Relaxed structures: Pm-3n V3Sb(100) on Fm-3m Cu(100)

1 cell of V3Sb(100) on 4 of Cu(100), with [001] along [011]; the film is strained by +3.0% and +3.0% in the plane and −1.4% along its normal. The learned potential PET-MAD placed the film on the substrate, for up to three pairs of terminations. DFT then relaxed up to 6 Å on each side of the interface, with the rest of the substrate held and the rest of the film rigid, and the same atoms of each slab alone.

The interface (28 Cu, 5 Sb and 15 V atoms), relaxed in r2SCAN+rVV10:
48
Lattice="5.0479 0 0 0 5.0479 0 0 0 36" pbc="T T F"
Cu 0 2.523 6.523
Cu 2.524 2.523 6.523
Cu 0 5.047 6.523
Cu 2.524 5.047 6.523
Cu 1.261 1.261 8.241
Cu 3.785 1.261 8.241
Cu 1.261 3.784 8.241
Cu 3.785 3.784 8.241
Cu 0.001 0.001 10.019
Cu 2.525 0.001 10.019
Cu 0.001 2.525 10.019
Cu 2.525 2.525 10.019
Cu 1.262 1.262 11.772
Cu 3.786 1.262 11.772
Cu 1.262 3.786 11.772
Cu 3.786 3.786 11.772
Cu 0 2.527 13.53
Cu 0 5.046 13.53
Cu 2.524 2.529 13.55
Cu 2.524 5.043 13.55
Cu 1.241 1.263 15.314
Cu 3.808 1.263 15.314
Cu 1.232 3.787 15.322
Cu 3.817 3.787 15.322
Cu 2.525 2.571 17.019
Cu 2.525 5.004 17.019
Cu 0.001 0.009 17.203
Cu 0.001 2.516 17.204
V 1.267 3.787 19.136
V 3.784 3.788 19.137
Sb 2.527 1.264 19.185
V 0.003 1.266 20.141
V 2.526 2.574 21.512
Sb 0.002 3.789 21.499
V 2.526 5.004 21.513
V 0.003 1.265 22.673
Sb 2.527 1.266 23.878
V 1.295 3.788 23.879
V 3.759 3.792 23.88
V 0.003 1.264 25.076
Sb 0 3.788 26.205
V 2.522 2.559 26.335
V 2.522 5.022 26.337
V 0.005 1.267 27.543
V 1.239 3.794 28.544
V 3.818 3.793 28.549
Sb 2.529 1.271 28.837
V 0.003 1.257 29.592

The strained slab of Pm-3n V3Sb(100) alone (5 Sb and 15 V atoms), relaxed in r2SCAN+rVV10:
20
Lattice="5.0479 0 0 0 5.0479 0 0 0 24" pbc="T T F"
Sb 2.533 1.276 6.628
V 1.46 3.804 7.091
V 3.606 3.797 7.091
V 0.009 1.273 7.998
V 2.532 0.003 9.193
V 2.533 2.545 9.194
Sb 0.009 3.798 9.312
V 0.009 1.274 10.432
Sb 2.533 1.272 11.651
V 1.301 3.794 11.651
V 3.765 3.797 11.652
V 0.009 1.27 12.849
Sb 0.006 3.794 13.977
V 2.528 2.565 14.107
V 2.529 5.027 14.109
V 0.011 1.272 15.315
V 1.246 3.8 16.316
V 3.824 3.799 16.321
Sb 2.535 1.277 16.61
V 0.009 1.263 17.365

The interface (28 Cu, 5 Sb and 15 V atoms), relaxed in r2SCAN+rVV10:
48
Lattice="5.0479 0 0 0 5.0479 0 0 0 35.84" pbc="T T F"
Cu 0 2.523 6.526
Cu 2.524 2.523 6.526
Cu 0 5.047 6.526
Cu 2.524 5.047 6.526
Cu 1.261 1.261 8.244
Cu 3.785 1.261 8.244
Cu 1.261 3.784 8.244
Cu 3.785 3.784 8.244
Cu 0.001 0.001 10.022
Cu 2.525 0.001 10.022
Cu 0.001 2.525 10.022
Cu 2.525 2.525 10.022
Cu 1.262 1.262 11.776
Cu 3.786 1.262 11.776
Cu 1.262 3.786 11.776
Cu 3.786 3.786 11.776
Cu 0.013 0 13.527
Cu 2.51 0 13.527
Cu 0.005 2.539 13.557
Cu 2.518 2.539 13.557
Cu 3.785 1.227 15.259
Cu 1.261 1.256 15.329
Cu 3.785 3.848 15.303
Cu 1.261 3.834 15.384
Cu 2.624 2.508 16.975
Cu 4.946 2.506 16.976
Cu 2.559 0.066 17.227
Cu 5.009 0.065 17.227
V 1.261 3.282 18.683
V 3.783 1.921 19.475
V 3.783 4.254 19.47
Sb 1.259 0.702 19.591
V 1.26 3.162 20.822
V 2.531 0.604 22.007
V 5.037 0.604 22.008
Sb 3.784 3.13 21.97
V 1.259 3.151 23.201
Sb 1.263 0.618 24.394
V 3.786 1.852 24.392
V 3.784 4.434 24.393
V 1.26 3.143 25.62
Sb 3.785 3.142 26.735
V 5.04 0.62 26.843
V 2.529 0.618 26.851
V 1.26 3.141 28.057
V 3.773 1.756 28.973
V 3.768 4.519 28.983
Sb 1.248 0.615 29.413

The strained slab of Pm-3n V3Sb(100) alone (5 Sb and 15 V atoms), relaxed in r2SCAN+rVV10:
20
Lattice="5.0479 0 0 0 5.0479 0 0 0 24" pbc="T T F"
V 1.813 3.192 6.498
Sb 1.114 0.668 7.386
V 3.663 1.969 7.665
V 3.664 4.413 7.663
V 1.305 3.192 8.681
V 2.507 0.669 9.898
V 5.022 0.669 9.948
Sb 3.783 3.193 10.028
V 1.254 3.193 11.181
Sb 1.259 0.668 12.375
V 3.783 1.901 12.373
V 3.78 4.483 12.375
V 1.257 3.193 13.601
Sb 3.781 3.192 14.716
V 2.525 0.667 14.833
V 5.037 0.669 14.825
V 1.256 3.19 16.039
V 3.769 1.805 16.954
V 3.764 4.568 16.964
Sb 1.245 0.664 17.394
